Relaxed surfaces of ScTiN2 (P63/mmc)

Miller indices refer to the conventional cell with roughly a = 3.0 Å, c = 10.5 Å. A slab's termination, or an adsorbate's site, needn't be the most stable one. Unless it was free, the lattice is the bulk crystal's, which may come from another functional.

A (10-10) slab (32 N, 16 Sc and 16 Ti atoms), relaxed in r2SCAN:
64
Lattice="3.0413 0 0 0 20.6849 0 0 0 26.3133" pbc="T T F"
Ti 1.521 7.759 7.786
Ti 1.521 18.101 7.786
N 0 6.459 8.284
N 0 9.06 8.284
N 0 16.801 8.284
N 0 19.403 8.284
Sc 1.521 5.193 9.225
Sc 1.521 10.327 9.224
Sc 1.521 15.535 9.225
Sc 1.521 20.67 9.224
N 0 1.274 10.087
N 0 3.901 10.087
Ti 0 7.76 10.149
N 0 11.616 10.087
N 0 14.244 10.087
Ti 0 18.102 10.149
Ti 1.521 2.59 10.843
Ti 1.521 12.932 10.843
N 1.521 6.466 10.97
N 1.521 9.053 10.966
N 1.521 16.808 10.97
N 1.521 19.395 10.966
Sc 0 0.009 11.85
Sc 0 5.166 11.851
Sc 0 10.352 11.85
Sc 0 15.508 11.851
N 1.521 1.336 12.692
N 1.521 3.838 12.689
Ti 1.521 7.759 12.737
N 1.521 11.678 12.692
N 1.521 14.18 12.689
Ti 1.521 18.101 12.737
Ti 0 2.584 13.576
N 0 6.505 13.624
N 0 9.006 13.622
Ti 0 12.926 13.576
N 0 16.847 13.624
N 0 19.349 13.622
Sc 1.521 5.177 14.462
Sc 1.521 10.333 14.463
Sc 1.521 15.519 14.462
Sc 1.521 20.676 14.463
N 0 1.289 15.347
N 0 3.876 15.343
N 0 11.632 15.347
N 0 14.219 15.343
Ti 0 7.752 15.47
Ti 0 18.095 15.47
Ti 1.521 2.583 16.164
N 1.521 6.441 16.226
N 1.521 9.069 16.226
Ti 1.521 12.925 16.164
N 1.521 16.784 16.226
N 1.521 19.411 16.226
Sc 0 0.015 17.09
Sc 0 5.149 17.088
Sc 0 10.357 17.09
Sc 0 15.492 17.088
N 1.521 1.282 18.029
N 1.521 3.884 18.029
N 1.521 11.625 18.029
N 1.521 14.226 18.029
Ti 0 2.584 18.527
Ti 0 12.926 18.527

A (10-12) slab (40 N, 20 Sc and 20 Ti atoms), relaxed in r2SCAN:
80
Lattice="3.0413 0 0 0 23.2133 0 0 0 27.0482" pbc="T T F"
N 0 9.216 7.659
N 0 20.823 7.659
N 1.521 6.135 8.578
Ti 0 7.67 8.572
Sc 1.521 10.23 8.61
N 1.521 17.742 8.578
Ti 0 19.277 8.572
Sc 1.521 21.837 8.61
Sc 0 4.667 8.823
Sc 0 16.274 8.823
N 1.521 2.901 9.037
N 1.521 14.508 9.037
Ti 0 1.645 9.403
Ti 0 13.252 9.403
N 1.521 8.389 9.851
N 1.521 19.996 9.851
N 0 11.209 10.08
N 0 22.816 10.08
N 0 4.99 10.946
Ti 1.521 6.481 10.87
N 0 16.596 10.946
Ti 1.521 18.088 10.87
Sc 1.521 3.483 11.24
Sc 0 9.259 11.171
Sc 1.521 15.09 11.24
Sc 0 20.866 11.171
N 0 1.86 11.366
N 0 13.467 11.366
Ti 1.521 0.3 11.519
Ti 1.521 11.906 11.519
N 0 7.25 12.151
N 0 18.856 12.151
N 1.521 10.003 12.526
N 1.521 21.61 12.526
Ti 0 5.312 13.161
Ti 0 16.919 13.161
N 1.521 3.786 13.366
N 1.521 15.393 13.366
Sc 0 2.217 13.524
Sc 1.521 8.021 13.524
Sc 0 13.824 13.524
Sc 1.521 19.627 13.524
N 1.521 0.648 13.682
N 1.521 12.255 13.682
Ti 0 10.729 13.887
Ti 0 22.336 13.887
N 1.521 6.038 14.523
N 1.521 17.645 14.523
N 0 8.791 14.897
N 0 20.398 14.897
Ti 1.521 4.135 15.529
Ti 1.521 15.741 15.529
N 0 2.575 15.682
N 0 14.181 15.682
Sc 1.521 0.951 15.808
Sc 1.521 12.558 15.808
Sc 0 6.782 15.877
Sc 0 18.388 15.877
N 0 11.052 16.102
N 0 22.658 16.103
Ti 1.521 9.56 16.178
Ti 1.521 21.167 16.178
N 0 4.832 16.968
N 0 16.438 16.968
N 1.521 7.652 17.197
N 1.521 19.259 17.197
Ti 0 2.79 17.645
Ti 0 14.396 17.645
N 1.521 1.533 18.011
N 1.521 13.14 18.011
Sc 0 11.374 18.225
Sc 0 22.981 18.226
Sc 1.521 5.811 18.439
Sc 1.521 17.417 18.439
Ti 0 8.371 18.476
N 1.521 9.906 18.47
Ti 0 19.978 18.476
N 1.521 21.512 18.47
N 0 6.825 19.389
N 0 18.432 19.389

A (10-13) slab (40 N, 20 Sc and 20 Ti atoms, net moment 2.5 μB), relaxed in r2SCAN:
80
Lattice="3.0413 0 0 0 26.0307 0 0 0 25.3647" pbc="T T F"
Sc 0 25.769 7.615
N 1.521 10.475 8.021
N 0 3.896 8.328
N 0 23.762 8.276
Sc 1.521 5.722 8.395
N 0 7.209 8.415
Ti 1.521 2.602 8.467
N 1.521 17.073 8.456
Sc 0 18.909 8.583
N 1.521 20.42 8.581
Ti 1.521 8.805 8.653
Ti 0 15.781 8.658
N 1.521 0.386 8.898
Ti 0 21.916 8.906
N 0 13.729 8.997
Sc 0 11.457 9.055
Sc 1.521 24.369 9.717
N 0 9.221 10.024
Ti 1.521 13.959 10.27
N 1.521 22.295 10.331
Ti 0 0.915 10.442
N 1.521 2.48 10.467
N 1.521 5.657 10.525
Sc 0 4.1 10.584
N 0 15.719 10.551
Ti 0 7.161 10.681
Sc 1.521 17.291 10.745
N 0 18.801 10.728
N 1.521 11.955 10.805
Ti 1.521 20.271 10.939
N 0 24.922 11.175
Sc 1.521 9.884 11.445
Sc 0 22.827 11.843
N 1.521 7.695 12.06
Ti 0 12.375 12.36
N 0 20.719 12.418
N 1.521 13.917 12.477
N 0 0.945 12.629
Ti 1.521 25.432 12.602
Sc 1.521 2.51 12.682
N 0 4.075 12.736
Sc 0 15.526 12.682
Ti 1.521 5.62 12.762
N 0 10.332 12.947
N 1.521 17.134 12.888
Ti 0 18.676 13.005
N 1.521 23.356 13.304
Sc 0 8.224 13.521
Sc 1.521 21.168 13.919
N 0 6.129 14.19
Ti 1.521 10.78 14.426
N 0 12.25 14.636
Sc 1.521 13.76 14.62
N 1.521 19.096 14.559
Ti 0 23.89 14.684
Sc 0 0.92 14.781
N 0 15.332 14.814
N 1.521 25.395 14.84
N 1.521 2.541 14.897
Ti 0 4.105 14.923
N 1.521 8.756 15.034
Ti 1.521 17.092 15.095
N 0 21.83 15.34
Sc 1.521 6.682 15.648
Sc 0 19.594 16.309
N 0 17.323 16.368
N 1.521 4.634 16.467
Ti 0 9.135 16.459
Ti 0 15.27 16.706
Ti 1.521 22.246 16.712
N 1.521 10.631 16.783
Sc 0 12.142 16.781
Ti 1.521 2.418 16.898
N 1.521 13.978 16.909
N 0 1.125 17.036
N 0 23.843 16.95
Sc 1.521 25.33 16.969
N 0 7.289 17.089
N 1.521 20.576 17.344
Sc 0 5.282 17.75

A (20-21) slab (32 N, 16 Sc and 16 Ti atoms, net moment 1.6 μB), relaxed in r2SCAN with the first 27 atoms held:
64
Lattice="3.0413 0 0 1.5206 20.8519 0 0 0 26.875" pbc="T T F"
Ti 3.041 17.511 11.369
Sc 3.041 4.464 11.478
Ti 1.521 12.27 11.587
N 1.521 0.531 11.862
Sc 3.041 9.594 12.131
N 1.521 16.142 12.08
N 1.521 3.047 12.182
N 1.521 18.658 12.4
Ti 1.521 6.918 12.675
Sc 3.041 14.724 12.784
Ti 3.041 1.678 12.893
N 1.521 10.79 13.168
N 3.041 5.549 13.386
Sc 3.041 19.854 13.438
N 1.521 13.306 13.489
N 3.041 8.066 13.707
Ti 1.521 17.178 13.982
Sc 1.521 4.132 14.091
Ti 3.041 11.937 14.2
N 3.041 0.198 14.475
Sc 1.521 9.262 14.744
N 3.041 15.809 14.693
N 3.041 2.714 14.795
N 3.041 18.325 15.013
Ti 3.041 6.586 15.288
Sc 1.521 14.391 15.397
Ti 1.521 1.345 15.506
Ti 1.521 7.561 7.785
N 3.041 6.199 8.104
Sc 3.041 20.57 8.275
N 3.041 8.789 8.446
Sc 1.521 4.822 8.878
Ti 1.521 17.743 9.011
N 3.041 0.779 9.186
N 3.041 16.434 9.374
Sc 1.521 9.942 9.545
N 3.041 3.415 9.58
N 3.041 19.029 9.71
Ti 3.041 7.253 10.104
Ti 1.521 2.066 10.21
Sc 1.521 15.038 10.199
N 3.041 11.082 10.591
N 1.521 5.861 10.762
N 3.041 13.69 10.918
Sc 1.521 20.206 10.854
N 1.521 8.426 11.088
N 3.041 10.408 15.785
N 1.521 5.183 15.943
N 3.041 12.952 16.099
Sc 1.521 19.466 16.187
N 1.521 7.759 16.268
Sc 3.041 3.825 16.681
Ti 1.521 11.562 16.773
Ti 3.041 16.83 16.755
N 3.041 20.788 17.125
Sc 3.041 8.88 17.335
N 1.521 15.243 17.337
N 1.521 17.784 17.339
N 1.521 2.483 17.484
Ti 3.041 1.116 17.811
Sc 3.041 13.996 18.016
N 1.521 9.986 18.426
N 1.521 12.543 18.787
Ti 3.041 11.231 19.105
